Relaxed structures from a DFT study of SiHN(CH3)2 adsorbed on Si/Ti-terminated C54-TiSi2(131) (axes a < b < c)

They can include metastable forms and reference structures, such as a clean host or a free molecule. Learned potentials proposed many of the starting structures, and made any amorphous part.

A slab (C2H7NSi49Ti24), relaxed in rev-vdW-DF2 with the first 36 atoms held:
83
Lattice="11.2998 0 0 -0.3276 9.7828 0 0 0 25" pbc="T T F"
Ti 2.534 0.134 6.02
Si -0.004 1.211 6
Si 8.731 2.317 6.04
Ti 6.192 3.394 6.02
Si 3.653 4.472 6
Si 1.088 5.578 6.04
Ti 9.849 6.655 6.02
Si 7.311 7.733 6
Si 4.746 8.839 6.04
Si 6.667 0.95 6.575
Si 4.103 2.057 6.615
Ti 1.564 3.134 6.596
Si 10.325 4.211 6.575
Si 7.76 5.317 6.615
Ti 5.221 6.395 6.596
Si 2.682 7.472 6.575
Si 0.117 8.578 6.615
Ti 8.879 9.656 6.596
Si 4.083 0.167 8.302
Si 1.518 1.274 8.342
Ti 10.279 2.351 8.322
Si 7.74 3.428 8.302
Si 5.175 4.535 8.342
Ti 2.636 5.612 8.322
Si 0.098 6.689 8.302
Si 8.832 7.796 8.342
Ti 6.294 8.873 8.322
Si 8.189 1.013 8.918
Ti 5.651 2.09 8.898
Si 3.112 3.168 8.878
Si 0.547 4.274 8.918
Ti 9.308 5.351 8.898
Si 6.769 6.428 8.878
Si 4.204 7.535 8.918
Ti 1.666 8.612 8.898
Si 10.427 9.69 8.878
Si 0.533 2.365 10.599
Si 9.305 3.461 10.583
Si 4.143 5.653 10.588
Si 7.825 8.915 10.624
Si 5.588 0.275 10.709
Ti 3.046 1.332 10.691
Ti 6.7 4.589 10.682
Si 1.601 6.789 10.692
Ti 10.354 7.851 10.673
Ti 9.732 1.028 11.231
Si 7.225 2.158 11.206
Ti 2.074 4.302 11.229
Si 10.884 5.409 11.183
Ti 5.739 7.567 11.224
Si 3.234 8.671 11.175
Si 4.596 3.275 11.302
Si 8.275 6.513 11.278
Si 0.623 9.771 11.283
Si 8.439 4.442 12.744
Ti 10.821 3.49 12.831
Ti 7.126 0.313 12.908
Si 5.458 5.71 12.886
Ti 3.108 6.811 12.889
Si 0.654 7.784 12.939
Si 4.684 1.345 12.973
Si 1.984 2.449 12.976
Si 9.307 8.969 13.013
Si 7.211 7.668 13.437
Ti 2.215 9.779 13.45
Si -0.03 1.026 13.512
Ti 6.261 3.385 13.549
Si 1.056 5.362 13.519
Si 4.697 8.68 13.497
Si 8.788 2.083 13.57
Si 3.539 4.324 13.569
Ti 9.822 6.457 13.569
Si 7.417 5.567 14.54
H 6.782 4.267 15.315
N 8.865 5.957 15.607
H 9.504 3.929 15.709
H 8.269 7.965 15.996
C 9.458 4.821 16.347
C 8.783 7.135 16.499
H 10.484 5.075 16.658
H 9.799 7.465 16.773
H 8.858 4.589 17.246
H 8.234 6.886 17.425

A slab (C2H7NSi49Ti24), relaxed in rev-vdW-DF2 with the first 36 atoms held:
83
Lattice="11.2998 0 0 -0.3276 9.7828 0 0 0 25" pbc="T T F"
Ti 2.534 0.134 6.02
Si -0.004 1.211 6
Si 8.731 2.317 6.04
Ti 6.192 3.394 6.02
Si 3.653 4.472 6
Si 1.088 5.578 6.04
Ti 9.849 6.655 6.02
Si 7.311 7.733 6
Si 4.746 8.839 6.04
Si 6.667 0.95 6.575
Si 4.103 2.057 6.615
Ti 1.564 3.134 6.596
Si 10.325 4.211 6.575
Si 7.76 5.317 6.615
Ti 5.221 6.395 6.596
Si 2.682 7.472 6.575
Si 0.117 8.578 6.615
Ti 8.879 9.656 6.596
Si 4.083 0.167 8.302
Si 1.518 1.274 8.342
Ti 10.279 2.351 8.322
Si 7.74 3.428 8.302
Si 5.175 4.535 8.342
Ti 2.636 5.612 8.322
Si 0.098 6.689 8.302
Si 8.832 7.796 8.342
Ti 6.294 8.873 8.322
Si 8.189 1.013 8.918
Ti 5.651 2.09 8.898
Si 3.112 3.168 8.878
Si 0.547 4.274 8.918
Ti 9.308 5.351 8.898
Si 6.769 6.428 8.878
Si 4.204 7.535 8.918
Ti 1.666 8.612 8.898
Si 10.427 9.69 8.878
Si 5.639 0.222 10.613
Si 0.498 2.396 10.597
Si 4.174 5.652 10.616
Si 7.841 8.892 10.601
Ti 3.05 1.334 10.711
Si 9.252 3.52 10.685
Ti 6.703 4.59 10.671
Si 1.607 6.796 10.699
Ti 10.359 7.854 10.686
Ti 9.727 1.036 11.201
Si 7.227 2.145 11.176
Ti 2.084 4.31 11.228
Si 10.879 5.412 11.172
Ti 5.743 7.557 11.236
Si 3.243 8.678 11.19
Si 0.946 0.007 11.281
Si 4.62 3.266 11.314
Si 8.263 6.516 11.282
Ti 7.162 0.245 12.839
Si 4.759 1.205 12.864
Si 1.855 2.438 12.896
Ti 10.776 3.548 12.886
Si 8.329 4.528 12.911
Ti 3.142 6.843 12.897
Si 5.642 5.7 13.001
Si 0.691 7.847 12.967
Si 9.291 8.979 12.963
Ti 9.855 6.522 13.448
Ti 2.574 0.074 13.451
Si 11.201 1.057 13.523
Si 8.745 2.085 13.495
Si 3.522 4.417 13.48
Si 1.033 5.433 13.498
Si 7.28 7.551 13.507
Ti 6.232 3.215 13.551
Si 4.797 8.615 13.581
Si 3.828 2.451 14.736
N 5.473 2.835 15.573
H 6.018 0.78 15.7
H 5.004 4.883 15.944
H 3.022 2.044 15.96
C 6.018 1.684 16.326
C 5.434 4.016 16.464
H 7.056 1.887 16.634
H 6.456 4.274 16.79
H 5.408 1.492 17.229
H 4.823 3.804 17.362

A slab (C2H7NSi49Ti24), relaxed in rev-vdW-DF2 with the first 36 atoms held:
83
Lattice="11.2998 0 0 -0.3276 9.7828 0 0 0 25" pbc="T T F"
Ti 2.534 0.134 6.02
Si -0.004 1.211 6
Si 8.731 2.317 6.04
Ti 6.192 3.394 6.02
Si 3.653 4.472 6
Si 1.088 5.578 6.04
Ti 9.849 6.655 6.02
Si 7.311 7.733 6
Si 4.746 8.839 6.04
Si 6.667 0.95 6.575
Si 4.103 2.057 6.615
Ti 1.564 3.134 6.596
Si 10.325 4.211 6.575
Si 7.76 5.317 6.615
Ti 5.221 6.395 6.596
Si 2.682 7.472 6.575
Si 0.117 8.578 6.615
Ti 8.879 9.656 6.596
Si 4.083 0.167 8.302
Si 1.518 1.274 8.342
Ti 10.279 2.351 8.322
Si 7.74 3.428 8.302
Si 5.175 4.535 8.342
Ti 2.636 5.612 8.322
Si 0.098 6.689 8.302
Si 8.832 7.796 8.342
Ti 6.294 8.873 8.322
Si 8.189 1.013 8.918
Ti 5.651 2.09 8.898
Si 3.112 3.168 8.878
Si 0.547 4.274 8.918
Ti 9.308 5.351 8.898
Si 6.769 6.428 8.878
Si 4.204 7.535 8.918
Ti 1.666 8.612 8.898
Si 10.427 9.69 8.878
Si 5.65 0.197 10.58
Si 0.492 2.394 10.593
Si 4.165 5.653 10.629
Si 7.846 8.888 10.602
Ti 3.044 1.329 10.675
Si 9.244 3.527 10.69
Ti 6.696 4.587 10.68
Si 1.603 6.799 10.708
Ti 10.36 7.858 10.694
Ti 9.718 1.042 11.215
Si 7.226 2.14 11.172
Ti 2.08 4.31 11.231
Si 10.877 5.414 11.171
Ti 5.748 7.545 11.228
Si 3.236 8.681 11.208
Si 0.951 0.012 11.298
Si 4.609 3.253 11.289
Si 8.263 6.512 11.279
Si 4.774 1.16 12.73
Ti 7.164 0.237 12.84
Si 1.85 2.454 12.902
Ti 10.761 3.555 12.884
Si 8.306 4.527 12.923
Ti 3.139 6.843 12.91
Si 5.652 5.71 13.03
Si 0.701 7.876 12.992
Si 9.299 8.98 12.975
Ti 9.857 6.525 13.446
Si 11.177 1.071 13.521
Si 8.712 2.107 13.512
Ti 6.176 3.184 13.534
Si 3.546 4.448 13.499
Si 1.031 5.434 13.493
Si 7.287 7.549 13.505
Ti 2.602 0.122 13.588
Si 4.822 8.587 13.558
Si 3.884 2.371 14.525
H 5.326 2.638 15.267
N 3.131 1.179 15.667
H 1.323 2.291 15.831
H 4.972 0.164 16.014
C 1.966 1.651 16.449
C 4.058 0.441 16.555
H 1.373 0.789 16.794
H 3.244 9.302 16.912
H 2.301 2.226 17.331
H 4.334 1.06 17.428

A slab (C2H7NSi49Ti24), relaxed in rev-vdW-DF2 with the first 36 atoms held:
83
Lattice="11.2998 0 0 -0.3276 9.7828 0 0 0 25" pbc="T T F"
Ti 2.534 0.134 6.02
Si -0.004 1.211 6
Si 8.731 2.317 6.04
Ti 6.192 3.394 6.02
Si 3.653 4.472 6
Si 1.088 5.578 6.04
Ti 9.849 6.655 6.02
Si 7.311 7.733 6
Si 4.746 8.839 6.04
Si 6.667 0.95 6.575
Si 4.103 2.057 6.615
Ti 1.564 3.134 6.596
Si 10.325 4.211 6.575
Si 7.76 5.317 6.615
Ti 5.221 6.395 6.596
Si 2.682 7.472 6.575
Si 0.117 8.578 6.615
Ti 8.879 9.656 6.596
Si 4.083 0.167 8.302
Si 1.518 1.274 8.342
Ti 10.279 2.351 8.322
Si 7.74 3.428 8.302
Si 5.175 4.535 8.342
Ti 2.636 5.612 8.322
Si 0.098 6.689 8.302
Si 8.832 7.796 8.342
Ti 6.294 8.873 8.322
Si 8.189 1.013 8.918
Ti 5.651 2.09 8.898
Si 3.112 3.168 8.878
Si 0.547 4.274 8.918
Ti 9.308 5.351 8.898
Si 6.769 6.428 8.878
Si 4.204 7.535 8.918
Ti 1.666 8.612 8.898
Si 10.427 9.69 8.878
Si 0.523 2.378 10.626
Si 4.169 5.645 10.617
Si 7.833 8.915 10.628
Si 5.605 0.255 10.681
Ti 3.057 1.318 10.661
Si 9.261 3.518 10.676
Ti 6.698 4.591 10.661
Si 1.619 6.774 10.674
Ti 10.363 7.849 10.677
Si 7.231 2.149 11.184
Ti 2.084 4.3 11.229
Si 10.862 5.415 11.21
Ti 5.74 7.561 11.203
Si 3.241 8.665 11.176
Ti 9.727 1.037 11.252
Si 4.607 3.259 11.27
Si 8.265 6.526 11.267
Si 0.63 9.776 11.285
Ti 7.138 0.28 12.895
Si 4.678 1.276 12.895
Ti 10.789 3.524 12.897
Si 8.3 4.572 12.857
Ti 3.175 6.804 12.88
Si 0.681 7.785 12.915
Si 2 2.447 12.957
Si 5.663 5.734 12.971
Si 9.288 8.967 12.982
Ti 6.197 3.268 13.434
Ti 2.229 9.763 13.438
Si 0.043 1.003 13.483
Si 8.67 2.176 13.503
Si 3.675 4.29 13.458
Si 1.202 5.368 13.497
Si 7.252 7.587 13.478
Si 4.765 8.639 13.527
Ti 9.843 6.512 13.561
Si 11.051 4.439 15.192
N 10.102 5.991 15.659
H 8.299 4.874 15.828
H 0.498 7.243 15.94
C 8.866 5.628 16.393
H 0.455 4.165 16.505
H 8.226 6.516 16.52
C 10.865 6.98 16.456
H 10.266 7.895 16.598
H 9.115 5.221 17.391
H -0.184 6.56 17.448

A slab (C2H7NSi49Ti24), relaxed in rev-vdW-DF2 with the first 36 atoms held:
83
Lattice="11.2998 0 0 -0.3276 9.7828 0 0 0 25" pbc="T T F"
Ti 2.534 0.134 6.02
Si -0.004 1.211 6
Si 8.731 2.317 6.04
Ti 6.192 3.394 6.02
Si 3.653 4.472 6
Si 1.088 5.578 6.04
Ti 9.849 6.655 6.02
Si 7.311 7.733 6
Si 4.746 8.839 6.04
Si 6.667 0.95 6.575
Si 4.103 2.057 6.615
Ti 1.564 3.134 6.596
Si 10.325 4.211 6.575
Si 7.76 5.317 6.615
Ti 5.221 6.395 6.596
Si 2.682 7.472 6.575
Si 0.117 8.578 6.615
Ti 8.879 9.656 6.596
Si 4.083 0.167 8.302
Si 1.518 1.274 8.342
Ti 10.279 2.351 8.322
Si 7.74 3.428 8.302
Si 5.175 4.535 8.342
Ti 2.636 5.612 8.322
Si 0.098 6.689 8.302
Si 8.832 7.796 8.342
Ti 6.294 8.873 8.322
Si 8.189 1.013 8.918
Ti 5.651 2.09 8.898
Si 3.112 3.168 8.878
Si 0.547 4.274 8.918
Ti 9.308 5.351 8.898
Si 6.769 6.428 8.878
Si 4.204 7.535 8.918
Ti 1.666 8.612 8.898
Si 10.427 9.69 8.878
Si 0.509 2.393 10.624
Si 4.184 5.631 10.601
Si 1.655 6.738 10.603
Si 7.813 8.917 10.61
Si 5.591 0.263 10.685
Ti 3.044 1.327 10.671
Si 9.25 3.533 10.701
Ti 6.7 4.592 10.682
Ti 10.354 7.862 10.719
Ti 9.726 1.043 11.244
Si 7.222 2.153 11.174
Ti 2.087 4.295 11.228
Si 10.885 5.418 11.188
Ti 5.732 7.564 11.2
Si 3.24 8.66 11.167
Si 4.603 3.258 11.276
Si 8.258 6.522 11.287
Si 0.635 9.781 11.3
Ti 3.18 6.768 12.847
Si 0.786 7.697 12.813
Ti 7.111 0.296 12.886
Si 4.662 1.278 12.893
Ti 10.783 3.589 12.903
Si 1.99 2.464 13.017
Si 8.331 4.586 12.967
Si 5.64 5.718 12.96
Si 9.193 8.983 12.975
Ti 6.196 3.262 13.449
Si 11.21 1.194 13.499
Si 8.682 2.168 13.503
Si 3.625 4.297 13.501
Ti 9.884 6.589 13.464
Si 7.187 7.598 13.489
Si 4.739 8.63 13.5
Ti 2.211 9.733 13.52
Si 1.158 5.348 13.584
Si -0.014 8.949 14.663
H 1.505 9.33 15.236
H 9.056 7.315 15.407
H 10.388 6.19 16.006
C 9.865 7.162 16.166
N 10.762 8.302 16.191
H 9.305 7.069 17.112
C 0.208 8.441 17.435
H 0.84 9.337 17.398
H 0.86 7.568 17.628
H 10.81 8.545 18.284
